Relaxed structures: P-62m Yb3Si5(10-10) on Fm-3m TaN(100)

2 cells of Yb3Si5(10-10) on 6 of TaN(100), with [0001] along [001]; the film is strained by +4.5% and −3.9% in the plane and −1.1% along its normal. The learned potential PET-MAD placed the film on the substrate, for up to three pairs of terminations. DFT then relaxed up to 6 Å on each side of the interface, with the rest of the substrate held and the rest of the film rigid, and the same atoms of each slab alone.

The interface (36 N, 20 Si, 36 Ta and 12 Yb atoms), relaxed in r2SCAN+rVV10:
104
Lattice="3.1032 3.1032 0 -9.3095 9.3095 0 0 0 38.4" pbc="T T F"
N -0.277 3.003 7.377
N 2.826 3.003 7.377
N -3.381 6.106 7.377
N -0.277 6.106 7.377
N -6.484 9.209 7.377
N -3.381 9.209 7.377
Ta 1.273 1.448 7.738
Ta -1.831 4.551 7.738
Ta 1.272 4.551 7.738
Ta -4.934 7.654 7.738
Ta -1.831 7.654 7.738
Ta -4.934 10.757 7.738
Ta -0.238 3.025 9.663
Ta 2.865 3.025 9.663
Ta -3.341 6.128 9.663
Ta -0.238 6.128 9.663
Ta -6.444 9.231 9.663
Ta -3.341 9.231 9.663
N 1.314 1.476 9.914
N -1.789 4.58 9.914
N 1.314 4.58 9.914
N -4.892 7.683 9.914
N -1.789 7.683 9.914
N -4.892 10.786 9.914
N -0.301 3.011 11.918
N 2.802 3.011 11.918
N -3.404 6.114 11.918
N -0.301 6.114 11.918
N -6.507 9.217 11.918
N -3.404 9.217 11.918
Ta 1.259 1.462 12.129
Ta -1.844 4.565 12.129
Ta 1.259 4.565 12.129
Ta -4.947 7.668 12.129
Ta -1.844 7.668 12.129
Ta -4.947 10.771 12.129
Ta 2.774 2.975 14.129
Ta -0.19 3.134 14.129
Ta -0.299 6.064 14.138
Ta -3.278 6.236 14.121
Ta -3.432 9.2 14.138
Ta -6.366 9.315 14.13
N -1.884 4.54 14.346
N -1.721 7.778 14.348
N -4.839 10.893 14.348
N 1.224 1.419 14.35
N 1.382 4.662 14.374
N -4.966 7.629 14.37
N 2.733 2.934 16.331
N -0.321 6.052 16.342
N -3.255 6.256 16.342
N -6.376 9.307 16.346
N -0.214 3.133 16.36
N -3.456 9.2 16.357
Ta 1.167 1.386 16.588
Ta -1.908 4.533 16.594
Ta 1.374 4.645 16.625
Ta -4.969 7.609 16.631
Ta -1.711 7.815 16.573
Ta -4.858 10.889 16.586
N 1.457 1.635 18.637
Ta -0.3 2.823 18.643
Ta -0.219 6.32 18.607
N -1.941 7.548 18.629
Ta -6.629 9.22 18.609
Ta -3.133 9.302 18.641
N -1.661 4.672 18.695
N -4.981 10.663 18.694
N 1.121 4.488 18.76
N -4.798 7.88 18.761
Ta 2.933 3.131 19.052
Ta -3.439 6.071 19.053
Si -3.474 4.3 21.037
Si -7.711 9.374 21.039
Si -0.119 1.695 21.137
Si -5.107 6.016 21.135
Yb -0.019 4.56 21.227
Yb -4.869 9.014 21.228
Yb 2.24 2.259 22.864
Yb -2.569 6.758 22.861
Si -2.455 3.771 23.064
Si -7.187 8.347 23.064
Si -0.764 2.072 23.431
Si -5.487 6.657 23.43
Yb -0.311 4.682 24.925
Si -3.639 4.842 24.859
Yb -4.995 9.305 24.925
Si -8.254 9.534 24.859
Si -0.934 2.165 26.551
Si -5.589 6.82 26.551
Si -2.569 3.807 26.75
Si -7.224 8.462 26.75
Yb 2.106 2.242 26.805
Yb -2.549 6.897 26.805
Si -0.305 1.55 28.734
Si -4.96 6.205 28.734
Yb -0.259 4.599 28.776
Yb -4.913 9.254 28.776
Si -3.319 4.557 28.865
Si -7.974 9.212 28.865
Yb 1.996 2.352 30.664
Yb -2.658 7.007 30.664
Si -1.023 2.264 30.777
Si -5.678 6.919 30.777

The strained slab of P-62m Yb3Si5(10-10) alone (20 Si and 12 Yb atoms), relaxed in r2SCAN+rVV10:
32
Lattice="3.1032 3.1032 0 -9.3095 9.3095 0 0 0 23.04" pbc="T T F"
Si -3.215 4.448 6.614
Si -7.869 9.102 6.614
Si -0.21 1.442 6.782
Si -4.865 6.097 6.782
Yb -0.135 4.471 6.872
Yb -4.79 9.126 6.872
Yb -2.464 6.8 8.538
Yb -7.119 11.455 8.538
Si -2.492 3.724 8.743
Si -7.147 8.379 8.743
Si -0.806 2.039 9.03
Si -5.461 6.693 9.03
Yb -0.279 4.614 10.642
Si -3.554 4.79 10.585
Yb -4.934 9.268 10.642
Si -8.209 9.444 10.585
Si -0.906 2.131 12.301
Si -5.561 6.785 12.301
Si -2.541 3.773 12.499
Si -7.195 8.428 12.499
Yb 2.134 2.208 12.555
Yb -2.521 6.863 12.555
Si -0.277 1.516 14.484
Yb -0.23 4.565 14.526
Si -4.932 6.17 14.484
Yb -4.885 9.22 14.526
Si -3.291 4.523 14.615
Si -7.946 9.177 14.615
Yb 2.025 2.318 16.414
Yb -2.63 6.973 16.414
Si -0.995 2.23 16.527
Si -5.65 6.885 16.527

The interface (36 N, 20 Si, 36 Ta and 12 Yb atoms), relaxed in r2SCAN+rVV10:
104
Lattice="3.1032 3.1032 0 -9.3095 9.3095 0 0 0 38.4" pbc="T T F"
N -0.277 3.003 7.387
N 2.826 3.003 7.387
N -3.381 6.106 7.387
N -0.277 6.106 7.387
N -6.484 9.209 7.387
N -3.381 9.209 7.387
Ta 1.273 1.448 7.748
Ta -1.831 4.551 7.748
Ta 1.272 4.551 7.748
Ta -4.934 7.654 7.748
Ta -1.831 7.654 7.748
Ta -4.934 10.757 7.748
Ta -0.238 3.025 9.674
Ta 2.865 3.025 9.674
Ta -3.341 6.128 9.674
Ta -0.238 6.128 9.674
Ta -6.444 9.231 9.674
Ta -3.341 9.231 9.674
N 1.314 1.476 9.925
N -1.789 4.58 9.925
N 1.314 4.58 9.925
N -4.892 7.683 9.925
N -1.789 7.683 9.925
N -4.892 10.786 9.925
N -0.301 3.011 11.928
N 2.802 3.011 11.928
N -3.404 6.114 11.928
N -0.301 6.114 11.928
N -6.507 9.217 11.928
N -3.404 9.217 11.928
Ta 1.259 1.462 12.14
Ta -1.844 4.565 12.14
Ta 1.259 4.565 12.14
Ta -4.947 7.668 12.14
Ta -1.844 7.668 12.14
Ta -4.947 10.771 12.14
Ta -3.26 6.159 14.125
Ta -0.393 6.216 14.119
Ta -6.34 9.238 14.126
Ta -3.439 9.281 14.136
Ta -0.281 2.861 14.185
Ta 2.874 3.152 14.183
N 1.084 4.567 14.213
N 1.454 1.494 14.342
N -4.902 10.913 14.343
N -1.791 4.509 14.357
N -4.886 7.627 14.387
N -1.817 7.837 14.381
Ta 1.469 4.576 16.276
N 2.794 2.875 16.372
N -0.233 6.088 16.398
N -3.354 6.24 16.361
N -3.413 9.184 16.374
N -6.436 9.358 16.391
N -0.194 3.105 16.451
Ta 1.2 1.408 16.586
Ta -1.822 4.581 16.561
Ta -5.028 7.709 16.629
Ta -1.774 7.74 16.588
Ta -4.827 10.848 16.579
N 1.219 4.624 18.32
Ta -3.347 6 18.459
Ta 2.84 3.211 18.57
Ta -0.291 6.219 18.58
Ta -6.391 9.058 18.646
N 1.361 1.541 18.719
Ta -0.394 3.147 18.715
Ta -3.283 9.36 18.679
N -5.044 10.8 18.688
N -1.828 4.649 18.843
N -4.702 7.69 18.807
N -1.886 7.666 18.924
Si 1.361 4.709 20.506
Yb 1.26 1.848 21.029
Yb -3.806 7.388 21.066
Si -6.842 7.267 21.157
Si -4.112 4.497 22.437
Si -8.717 8.813 22.519
Yb -1.052 4.419 22.557
Si -1.093 1.302 22.806
Si -5.764 6.138 22.96
Yb -5.697 9.085 23.124
Yb 1.274 2.054 24.536
Yb -3.319 6.743 24.545
Si -3.407 3.685 24.599
Si -7.997 8.28 24.747
Si -1.755 1.987 24.989
Si -6.29 6.584 25.265
Yb -1.181 4.558 26.524
Si -4.465 4.743 26.532
Yb -5.836 9.213 26.524
Si -9.119 9.398 26.532
Si -1.859 2.135 28.36
Si -6.514 6.79 28.36
Si -3.502 3.783 28.477
Si -8.157 8.437 28.477
Yb 1.163 2.216 28.577
Yb -3.492 6.871 28.577
Si -1.218 1.498 30.515
Si -5.873 6.153 30.515
Si -4.245 4.522 30.564
Yb -1.165 4.545 30.552
Si -8.899 9.176 30.564
Yb -5.82 9.199 30.552

The strained slab of P-62m Yb3Si5(10-10) alone (20 Si and 12 Yb atoms), relaxed in r2SCAN+rVV10:
32
Lattice="3.1032 3.1032 0 -9.3095 9.3095 0 0 0 23.04" pbc="T T F"
Si 0.501 5.444 6.907
Si -4.154 10.1 6.908
Yb 0.386 2.456 6.997
Yb -4.269 7.111 6.998
Si -1.645 7.591 8.459
Si -6.3 12.246 8.459
Yb -1.707 4.549 8.8
Yb -6.362 9.204 8.801
Si 1.34 4.605 8.899
Si -3.314 9.259 8.899
Yb 0.681 2.161 10.526
Yb -3.973 6.816 10.526
Si -0.89 6.834 10.65
Si -5.544 11.489 10.651
Si 0.819 5.125 11.219
Si -3.835 9.78 11.22
Si 2.657 3.29 12.492
Yb -1.817 4.657 12.484
Si -1.998 7.945 12.492
Yb -6.472 9.312 12.484
Si 0.608 5.338 14.321
Si -4.047 9.993 14.321
Si -1.035 6.985 14.437
Si -5.69 11.64 14.437
Yb 0.526 2.315 14.537
Yb -4.128 6.97 14.537
Si 2.877 3.069 16.524
Yb -1.801 4.644 16.512
Si 1.249 4.701 16.476
Si -1.778 7.724 16.524
Yb -6.456 9.299 16.512
Si -3.406 9.355 16.476
